Relaxed structures from a DFT study of Pd on Ir's site at the 1/2⟨110⟩ 60° dislocation in Ir (Fm-3m)

They can include metastable forms and reference structures, such as a clean host or a free molecule. Learned potentials proposed many of the starting structures, and made any amorphous part.

The defect in the dipole's cell (Ir629Pd), relaxed in PBEsol with the first 417 atoms held:
630
Lattice="41.2196 0 -0.6772 1.2199 26.5685 0.7014 0 0 8.1259" pbc="T T T"
Ir 34.02 0.874 -0.262
Ir 29.19 1.041 -0.292
Ir 24.336 1.26 -0.314
Ir 38.848 0.854 -0.192
Ir 35.643 3.057 -0.193
Ir 30.854 3.17 -0.224
Ir 26.027 3.374 -0.24
Ir 32.51 5.323 -0.163
Ir 27.737 5.492 -0.171
Ir 22.82 5.698 -0.175
Ir 40.429 3.069 -0.131
Ir 37.247 5.254 -0.142
Ir 24.94 7.872 -0.109
Ir 20.484 8.04 -0.073
Ir 26.536 10.019 -0.053
Ir 16.011 7.983 0.024
Ir 21.998 10.23 -0.01
Ir 23.564 12.403 0.025
Ir 17.475 10.246 0.074
Ir 19.005 12.484 0.07
Ir 15.953 14.682 0.139
Ir 20.551 14.695 0.09
Ir 22.118 16.889 0.12
Ir 12.946 10.178 0.213
Ir 14.444 12.432 0.158
Ir 11.351 14.57 0.23
Ir 23.715 19.074 0.159
Ir 25.382 21.24 0.206
Ir 11.497 7.925 0.259
Ir 9.859 12.287 0.304
Ir 27.056 23.379 0.269
Ir 28.732 25.497 0.338
Ir 23.893 25.694 0.313
Ir 8.376 9.992 0.387
Ir 5.27 12.09 0.448
Ir 6.76 14.384 0.36
Ir 2.274 7.549 0.544
Ir 6.922 7.704 0.468
Ir 3.773 9.811 0.503
Ir 2.463 0.949 0.604
Ir 3.997 3.19 0.607
Ir 0.762 5.301 0.563
Ir 5.506 5.436 0.586
Ir 7.292 1.122 0.678
Ir 8.803 3.365 0.669
Ir 10.305 5.602 0.677
Ir 12.145 1.304 0.775
Ir 17.028 1.386 0.948
Ir 13.699 3.519 0.879
Ir 21.9 1.357 1.022
Ir 18.641 3.585 1.041
Ir 36.431 0.846 1.119
Ir 31.609 0.943 1.074
Ir 26.766 1.15 1.052
Ir 33.252 3.097 1.143
Ir 28.447 3.265 1.122
Ir 23.597 3.489 1.104
Ir 15.245 5.711 1.092
Ir 38.034 3.048 1.187
Ir 34.88 5.274 1.2
Ir 39.614 5.263 1.228
Ir 30.131 5.398 1.186
Ir 25.317 5.599 1.183
Ir 20.22 5.746 1.175
Ir 27.206 7.746 1.238
Ir 18.258 8.008 1.315
Ir 22.705 7.995 1.259
Ir 24.265 10.141 1.319
Ir 2.131 25.277 1.271
Ir 19.733 10.259 1.379
Ir 21.284 12.469 1.398
Ir 22.851 14.649 1.43
Ir 5.482 23.209 1.39
Ir 6.988 25.452 1.382
Ir 13.752 7.978 1.495
Ir 15.216 10.219 1.49
Ir 16.726 12.467 1.462
Ir 13.652 14.636 1.533
Ir 18.251 14.704 1.465
Ir 24.428 16.827 1.468
Ir 15.171 16.891 1.512
Ir 19.802 16.921 1.481
Ir 12.038 19.034 1.535
Ir 16.707 19.131 1.51
Ir 21.382 19.122 1.511
Ir 8.789 21.141 1.481
Ir 13.537 21.285 1.504
Ir 18.272 21.353 1.531
Ir 10.291 23.387 1.456
Ir 15.081 23.522 1.514
Ir 11.82 25.629 1.454
Ir 12.154 12.372 1.579
Ir 9.054 14.484 1.645
Ir 10.546 16.768 1.584
Ir 7.398 18.868 1.626
Ir 23.007 21.306 1.554
Ir 24.653 23.467 1.613
Ir 19.867 23.557 1.579
Ir 16.652 25.742 1.564
Ir 21.483 25.749 1.647
Ir 9.222 7.81 1.74
Ir 10.664 10.097 1.656
Ir 7.565 12.187 1.735
Ir 5.95 16.577 1.71
Ir 26.309 25.604 1.682
Ir 6.079 9.893 1.807
Ir 0.049 0.886 1.904
Ir 1.602 3.119 1.934
Ir 3.131 5.362 1.928
Ir 4.603 7.618 1.871
Ir 4.875 1.031 1.997
Ir 6.399 3.274 1.99
Ir 7.892 5.521 1.958
Ir 9.719 1.218 2.072
Ir 11.224 3.461 2.081
Ir 14.583 1.353 2.225
Ir 19.468 1.397 2.347
Ir 16.165 3.555 2.34
Ir 12.782 5.647 2.277
Ir 34.02 0.874 2.447
Ir 29.19 1.041 2.416
Ir 24.336 1.26 2.395
Ir 21.138 3.581 2.435
Ir 38.848 0.854 2.517
Ir 35.643 3.057 2.515
Ir 30.854 3.17 2.485
Ir 26.027 3.374 2.469
Ir 32.51 5.323 2.546
Ir 27.737 5.492 2.538
Ir 17.706 5.741 2.507
Ir 22.82 5.698 2.534
Ir 40.429 3.069 2.577
Ir 37.247 5.254 2.567
Ir 24.94 7.872 2.6
Ir 20.484 8.04 2.636
Ir 16.011 7.983 2.732
Ir 26.536 10.019 2.656
Ir 21.998 10.23 2.698
Ir 23.564 12.403 2.733
Ir 4.559 25.355 2.693
Ir 17.475 10.246 2.783
Ir 19.005 12.484 2.778
Ir 15.953 14.682 2.848
Ir 20.551 14.695 2.799
Ir 17.486 16.921 2.847
Ir 22.118 16.889 2.828
Ir 6.395 21.055 2.807
Ir 11.166 21.22 2.848
Ir 7.888 23.301 2.78
Ir 12.688 23.464 2.837
Ir 9.407 25.544 2.772
Ir 12.946 10.178 2.922
Ir 14.444 12.432 2.867
Ir 11.351 14.57 2.938
Ir 12.857 16.839 2.896
Ir 9.711 18.96 2.923
Ir 14.371 19.093 2.871
Ir 19.045 19.142 2.863
Ir 23.715 19.074 2.867
Ir 25.382 21.24 2.915
Ir 15.905 21.333 2.87
Ir 20.639 21.343 2.898
Ir 17.475 23.554 2.904
Ir 14.233 25.7 2.857
Ir 11.497 7.925 2.968
Ir 9.859 12.287 3.013
Ir 8.244 16.68 2.993
Ir 27.056 23.379 2.977
Ir 22.258 23.529 2.953
Ir 28.732 25.497 3.046
Ir 23.893 25.694 3.022
Ir 19.07 25.762 2.969
Ir 8.376 9.992 3.096
Ir 6.76 14.384 3.069
Ir 6.922 7.704 3.177
Ir 3.773 9.811 3.212
Ir 5.27 12.09 3.156
Ir 2.463 0.949 3.312
Ir 3.997 3.19 3.316
Ir 0.762 5.301 3.272
Ir 5.506 5.436 3.295
Ir 2.274 7.549 3.253
Ir 7.292 1.122 3.386
Ir 8.803 3.365 3.377
Ir 10.305 5.602 3.386
Ir 12.145 1.304 3.484
Ir 13.699 3.519 3.587
Ir 17.028 1.386 3.657
Ir 21.9 1.357 3.731
Ir 18.641 3.585 3.749
Ir 36.431 0.846 3.828
Ir 31.609 0.943 3.783
Ir 26.766 1.15 3.761
Ir 28.447 3.265 3.831
Ir 23.597 3.489 3.813
Ir 15.245 5.711 3.801
Ir 38.034 3.048 3.895
Ir 33.252 3.097 3.852
Ir 34.88 5.274 3.908
Ir 39.614 5.263 3.937
Ir 30.131 5.398 3.894
Ir 25.317 5.599 3.892
Ir 20.22 5.746 3.883
Ir 27.206 7.746 3.947
Ir 18.258 8.008 4.023
Ir 22.705 7.995 3.968
Ir 24.265 10.141 4.028
Ir 2.131 25.277 3.98
Ir 19.733 10.259 4.088
Ir 21.284 12.469 4.106
Ir 22.851 14.649 4.139
Ir 5.482 23.209 4.098
Ir 6.988 25.452 4.091
Ir 13.752 7.978 4.203
Ir 15.216 10.219 4.199
Ir 16.726 12.467 4.17
Ir 13.652 14.636 4.241
Ir 18.251 14.704 4.174
Ir 24.428 16.827 4.177
Ir 15.171 16.891 4.221
Ir 19.802 16.921 4.19
Ir 12.038 19.034 4.244
Ir 16.707 19.132 4.218
Ir 21.382 19.122 4.219
Ir 8.789 21.141 4.19
Ir 13.537 21.285 4.213
Ir 18.272 21.353 4.239
Ir 10.291 23.387 4.164
Ir 15.081 23.522 4.222
Ir 11.82 25.629 4.163
Ir 12.154 12.372 4.288
Ir 10.546 16.768 4.292
Ir 7.398 18.868 4.335
Ir 23.007 21.306 4.263
Ir 24.653 23.467 4.322
Ir 19.867 23.557 4.287
Ir 16.652 25.742 4.273
Ir 9.222 7.81 4.449
Ir 10.664 10.097 4.365
Ir 7.565 12.187 4.444
Ir 9.054 14.484 4.353
Ir 5.95 16.577 4.419
Ir 26.309 25.604 4.39
Ir 21.483 25.749 4.355
Ir 6.079 9.893 4.516
Ir 0.049 0.886 4.613
Ir 1.602 3.119 4.642
Ir 3.131 5.362 4.637
Ir 4.603 7.618 4.579
Ir 4.875 1.031 4.705
Ir 6.399 3.274 4.699
Ir 7.892 5.521 4.667
Ir 9.719 1.218 4.78
Ir 11.224 3.461 4.79
Ir 14.583 1.353 4.933
Ir 16.165 3.555 5.048
Ir 12.782 5.647 4.985
Ir 29.19 1.041 5.125
Ir 24.336 1.26 5.103
Ir 19.468 1.397 5.056
Ir 21.138 3.581 5.144
Ir 34.02 0.874 5.156
Ir 38.848 0.854 5.226
Ir 35.643 3.057 5.224
Ir 30.854 3.17 5.194
Ir 26.027 3.374 5.178
Ir 27.737 5.492 5.246
Ir 17.706 5.741 5.216
Ir 22.82 5.698 5.243
Ir 40.429 3.069 5.286
Ir 32.51 5.323 5.254
Ir 37.247 5.254 5.275
Ir 24.94 7.872 5.308
Ir 20.484 8.04 5.344
Ir 16.011 7.983 5.441
Ir 26.536 10.019 5.365
Ir 21.998 10.23 5.407
Ir 23.564 12.403 5.442
Ir 4.559 25.355 5.402
Ir 17.475 10.246 5.492
Ir 19.005 12.484 5.487
Ir 20.551 14.695 5.508
Ir 22.118 16.889 5.537
Ir 6.395 21.055 5.516
Ir 7.888 23.301 5.489
Ir 12.688 23.464 5.546
Ir 9.407 25.544 5.481
Ir 12.946 10.178 5.63
Ir 14.444 12.432 5.576
Ir 11.351 14.57 5.647
Ir 15.953 14.682 5.556
Ir 12.857 16.839 5.605
Ir 17.486 16.921 5.556
Ir 9.711 18.96 5.631
Ir 14.371 19.093 5.58
Ir 19.045 19.142 5.572
Ir 23.715 19.074 5.576
Ir 11.166 21.22 5.557
Ir 25.382 21.24 5.623
Ir 15.905 21.333 5.579
Ir 20.639 21.343 5.607
Ir 17.475 23.554 5.613
Ir 14.233 25.7 5.565
Ir 11.497 7.925 5.676
Ir 9.859 12.287 5.722
Ir 8.244 16.68 5.702
Ir 27.056 23.379 5.686
Ir 22.258 23.529 5.662
Ir 23.893 25.694 5.73
Ir 19.07 25.762 5.678
Ir 8.376 9.992 5.804
Ir 6.76 14.384 5.778
Ir 28.732 25.497 5.755
Ir 6.922 7.704 5.885
Ir 3.773 9.811 5.921
Ir 5.27 12.09 5.865
Ir 2.463 0.949 6.021
Ir 3.997 3.19 6.024
Ir 0.762 5.301 5.981
Ir 5.506 5.436 6.003
Ir 2.274 7.549 5.961
Ir 7.292 1.122 6.095
Ir 8.803 3.365 6.086
Ir 10.305 5.602 6.094
Ir 12.145 1.304 6.192
Ir 13.699 3.519 6.296
Ir 17.028 1.386 6.366
Ir 21.9 1.357 6.439
Ir 36.431 0.846 6.537
Ir 31.609 0.943 6.492
Ir 26.766 1.15 6.47
Ir 28.447 3.265 6.539
Ir 23.597 3.489 6.521
Ir 18.641 3.585 6.458
Ir 15.245 5.711 6.509
Ir 38.034 3.048 6.604
Ir 33.252 3.097 6.561
Ir 34.88 5.274 6.617
Ir 39.614 5.263 6.645
Ir 30.131 5.398 6.603
Ir 25.317 5.599 6.6
Ir 20.22 5.746 6.592
Ir 27.206 7.746 6.655
Ir 18.258 8.008 6.732
Ir 22.705 7.995 6.677
Ir 24.265 10.141 6.737
Ir 2.131 25.277 6.689
Ir 19.733 10.259 6.796
Ir 21.284 12.469 6.815
Ir 22.851 14.649 6.848
Ir 5.482 23.209 6.807
Ir 6.988 25.452 6.799
Ir 13.752 7.978 6.912
Ir 15.216 10.219 6.908
Ir 16.726 12.467 6.879
Ir 18.251 14.704 6.882
Ir 24.428 16.827 6.886
Ir 15.171 16.891 6.929
Ir 19.802 16.921 6.899
Ir 16.707 19.132 6.927
Ir 21.382 19.122 6.928
Ir 8.789 21.141 6.899
Ir 13.537 21.285 6.922
Ir 18.272 21.353 6.948
Ir 10.291 23.387 6.873
Ir 15.081 23.522 6.931
Ir 11.82 25.629 6.871
Ir 12.154 12.372 6.997
Ir 13.652 14.636 6.95
Ir 10.546 16.768 7.001
Ir 7.398 18.868 7.043
Ir 12.038 19.034 6.952
Ir 23.007 21.306 6.971
Ir 24.653 23.467 7.03
Ir 19.867 23.557 6.996
Ir 16.652 25.742 6.982
Ir 10.664 10.097 7.074
Ir 9.054 14.484 7.062
Ir 5.95 16.577 7.128
Ir 26.309 25.604 7.099
Ir 21.483 25.749 7.064
Ir 9.222 7.81 7.158
Ir 6.079 9.893 7.224
Ir 7.565 12.187 7.153
Ir 0.049 0.886 7.322
Ir 3.131 5.362 7.346
Ir 4.603 7.618 7.288
Ir 4.875 1.031 7.414
Ir 1.602 3.119 7.351
Ir 6.399 3.274 7.407
Ir 7.892 5.521 7.376
Ir 9.719 1.218 7.489
Ir 11.224 3.461 7.498
Ir 14.583 1.353 7.642
Ir 12.782 5.647 7.694
Ir 19.468 1.397 7.765
Ir 16.165 3.555 7.757
Ir 21.138 3.581 7.852
Ir 17.706 5.741 7.925
Ir 4.559 25.355 8.11
Ir 6.395 21.055 8.225
Ir 7.888 23.301 8.198
Ir 9.407 25.544 8.19
Ir 12.857 16.839 8.313
Ir 17.486 16.921 8.265
Ir 9.711 18.96 8.34
Ir 14.371 19.093 8.289
Ir 19.045 19.142 8.28
Ir 11.166 21.22 8.266
Ir 15.905 21.333 8.287
Ir 20.639 21.343 8.316
Ir 12.688 23.464 8.254
Ir 17.475 23.554 8.321
Ir 14.233 25.7 8.274
Ir 8.244 16.68 8.411
Ir 22.258 23.529 8.371
Ir 19.07 25.762 8.387
Ir 34.147 7.499 -0.119
Ir 38.822 7.468 -0.115
Ir 29.501 7.639 -0.12
Ir 35.734 9.692 -0.086
Ir 40.366 9.702 -0.111
Ir 31.115 9.813 -0.073
Ir 37.291 11.899 -0.065
Ir 38.815 14.139 -0.054
Ir 40.337 16.379 -0.075
Ir 41.804 18.628 -0.056
Ir 32.694 11.985 -0.033
Ir 28.118 12.183 -0.007
Ir 34.261 14.137 -0.001
Ir 29.71 14.351 0.036
Pd 35.818 16.345 0.028
Ir 25.146 14.571 0.064
Ir 31.291 16.509 0.082
Ir 26.728 16.741 0.108
Ir 32.871 18.642 0.139
Ir 37.295 18.617 0.097
Ir 28.342 18.902 0.158
Ir 35.231 20.875 0.218
Ir 30.176 21.049 0.211
Ir 40.239 20.884 0.27
Ir 36.835 23.02 0.339
Ir 31.897 23.159 0.286
Ir 3.663 16.477 0.445
Ir 38.464 25.215 0.426
Ir 33.594 25.282 0.364
Ir 2.171 14.211 0.516
Ir 41.78 23.075 0.464
Ir 0.671 11.952 0.552
Ir 36.484 7.468 1.238
Ir 41.159 7.496 1.234
Ir 31.818 7.558 1.234
Ir 33.42 9.735 1.276
Ir 38.052 9.679 1.259
Ir 28.818 9.904 1.289
Ir 34.991 11.919 1.308
Ir 39.591 11.913 1.263
Ir 30.401 12.073 1.334
Ir 36.546 14.107 1.337
Ir 41.103 14.158 1.252
Ir 38.086 16.359 1.338
Ir 3.972 20.985 1.344
Ir 25.841 12.3 1.363
Ir 31.988 14.24 1.374
Ir 27.432 14.467 1.405
Ir 33.55 16.409 1.426
Ir 39.547 18.62 1.396
Ir 29.015 16.632 1.452
Ir 35.086 18.595 1.496
Ir 30.621 18.787 1.506
Ir 26.037 19.001 1.514
Ir 32.637 20.939 1.567
Ir 37.772 20.864 1.592
Ir 27.769 21.152 1.565
Ir 29.47 23.274 1.631
Ir 39.318 23.042 1.74
Ir 34.338 23.055 1.658
Ir 36.027 25.219 1.744
Ir 31.159 25.387 1.703
Ir 4.465 14.287 1.794
Ir 40.908 25.242 1.845
Ir 1.461 9.747 1.895
Ir 2.971 12.011 1.86
Ir 1.385 16.411 1.887
Ir 2.838 18.653 1.852
Ir 1.476 20.936 2.419
Ir 34.148 7.5 2.59
Ir 38.822 7.466 2.593
Ir 29.502 7.641 2.589
Ir 35.734 9.69 2.623
Ir 40.366 9.701 2.598
Ir 31.113 9.809 2.636
Ir 37.292 11.902 2.639
Ir 40.336 16.377 2.627
Ir 32.692 11.983 2.676
Ir 28.118 12.183 2.701
Ir 38.823 14.134 2.652
Ir 34.268 14.16 2.704
Ir 29.709 14.35 2.744
Ir 41.804 18.628 2.652
Ir 3.046 23.114 2.666
Ir 25.146 14.571 2.773
Ir 35.82 16.357 2.756
Ir 31.291 16.509 2.787
Ir 26.727 16.741 2.816
Ir 37.312 18.572 2.792
Ir 32.859 18.65 2.854
Ir 28.342 18.902 2.867
Ir 35.213 20.879 2.928
Ir 30.177 21.048 2.92
Ir 40.239 20.883 2.979
Ir 36.83 23.014 3.048
Ir 31.897 23.16 2.995
Ir 5.105 18.754 3.079
Ir 38.462 25.213 3.135
Ir 33.594 25.283 3.072
Ir 2.171 14.211 3.224
Ir 3.664 16.476 3.153
Ir 41.779 23.073 3.172
Ir 0.67 11.952 3.261
Ir 36.485 7.469 3.947
Ir 41.159 7.497 3.943
Ir 31.818 7.558 3.943
Ir 33.42 9.737 3.984
Ir 38.049 9.689 3.967
Ir 28.818 9.905 3.998
Ir 34.991 11.923 4.015
Ir 39.591 11.914 3.972
Ir 30.401 12.074 4.043
Ir 36.546 14.122 4.038
Ir 41.105 14.159 3.961
Ir 38.087 16.352 4.043
Ir 25.842 12.3 4.071
Ir 31.987 14.237 4.083
Ir 27.432 14.468 4.114
Ir 33.554 16.406 4.125
Ir 39.547 18.622 4.107
Ir 3.973 20.984 4.053
Ir 29.021 16.631 4.16
Ir 35.089 18.581 4.189
Ir 30.618 18.786 4.218
Ir 26.038 19 4.222
Ir 32.638 20.942 4.276
Ir 37.768 20.855 4.294
Ir 27.77 21.152 4.273
Ir 29.471 23.274 4.34
Ir 39.316 23.04 4.448
Ir 34.342 23.054 4.367
Ir 31.159 25.386 4.412
Ir 4.465 14.287 4.503
Ir 36.027 25.219 4.453
Ir 1.461 9.747 4.604
Ir 2.972 12.011 4.568
Ir 1.377 16.411 4.596
Ir 2.838 18.651 4.56
Ir 40.907 25.241 4.553
Ir 1.478 20.935 5.128
Ir 34.148 7.5 5.299
Ir 38.822 7.467 5.302
Ir 29.502 7.641 5.298
Ir 35.734 9.691 5.331
Ir 40.366 9.702 5.305
Ir 31.113 9.809 5.344
Ir 40.338 16.377 5.346
Ir 37.292 11.899 5.353
Ir 32.692 11.982 5.384
Ir 28.118 12.183 5.411
Ir 38.825 14.13 5.36
Ir 34.267 14.159 5.424
Ir 35.827 16.347 5.423
Ir 41.804 18.627 5.362
Ir 3.046 23.114 5.375
Ir 29.709 14.351 5.454
Ir 25.146 14.57 5.481
Ir 31.292 16.51 5.505
Ir 26.727 16.741 5.525
Ir 37.309 18.573 5.517
Ir 32.865 18.651 5.56
Ir 28.341 18.902 5.576
Ir 35.205 20.876 5.644
Ir 30.176 21.048 5.628
Ir 40.239 20.881 5.688
Ir 31.897 23.16 5.703
Ir 5.105 18.754 5.788
Ir 36.827 23.011 5.755
Ir 38.46 25.213 5.843
Ir 33.594 25.283 5.783
Ir 2.171 14.211 5.932
Ir 3.664 16.476 5.862
Ir 41.78 23.073 5.881
Ir 0.67 11.953 5.97
Ir 36.484 7.468 6.655
Ir 41.159 7.496 6.652
Ir 31.817 7.557 6.652
Ir 33.419 9.734 6.692
Ir 38.051 9.68 6.676
Ir 28.818 9.904 6.707
Ir 34.991 11.919 6.723
Ir 39.591 11.913 6.682
Ir 36.55 14.098 6.733
Ir 41.103 14.159 6.672
Ir 38.09 16.349 6.742
Ir 30.4 12.073 6.751
Ir 25.841 12.3 6.78
Ir 31.987 14.24 6.791
Ir 27.432 14.467 6.823
Ir 33.551 16.403 6.825
Ir 39.545 18.617 6.818
Ir 3.973 20.985 6.762
Ir 29.014 16.632 6.869
Ir 35.096 18.584 6.892
Ir 30.621 18.787 6.926
Ir 26.037 19.001 6.931
Ir 32.635 20.938 6.985
Ir 37.777 20.867 6.998
Ir 27.769 21.152 6.982
Ir 29.47 23.274 7.048
Ir 34.337 23.053 7.077
Ir 31.159 25.387 7.121
Ir 4.465 14.287 7.211
Ir 39.32 23.044 7.157
Ir 36.026 25.218 7.161
Ir 1.461 9.747 7.312
Ir 2.971 12.011 7.277
Ir 1.385 16.41 7.303
Ir 2.839 18.652 7.268
Ir 40.908 25.242 7.261
Ir 1.478 20.936 7.836
Ir 3.046 23.114 8.083
Ir 5.105 18.755 8.497
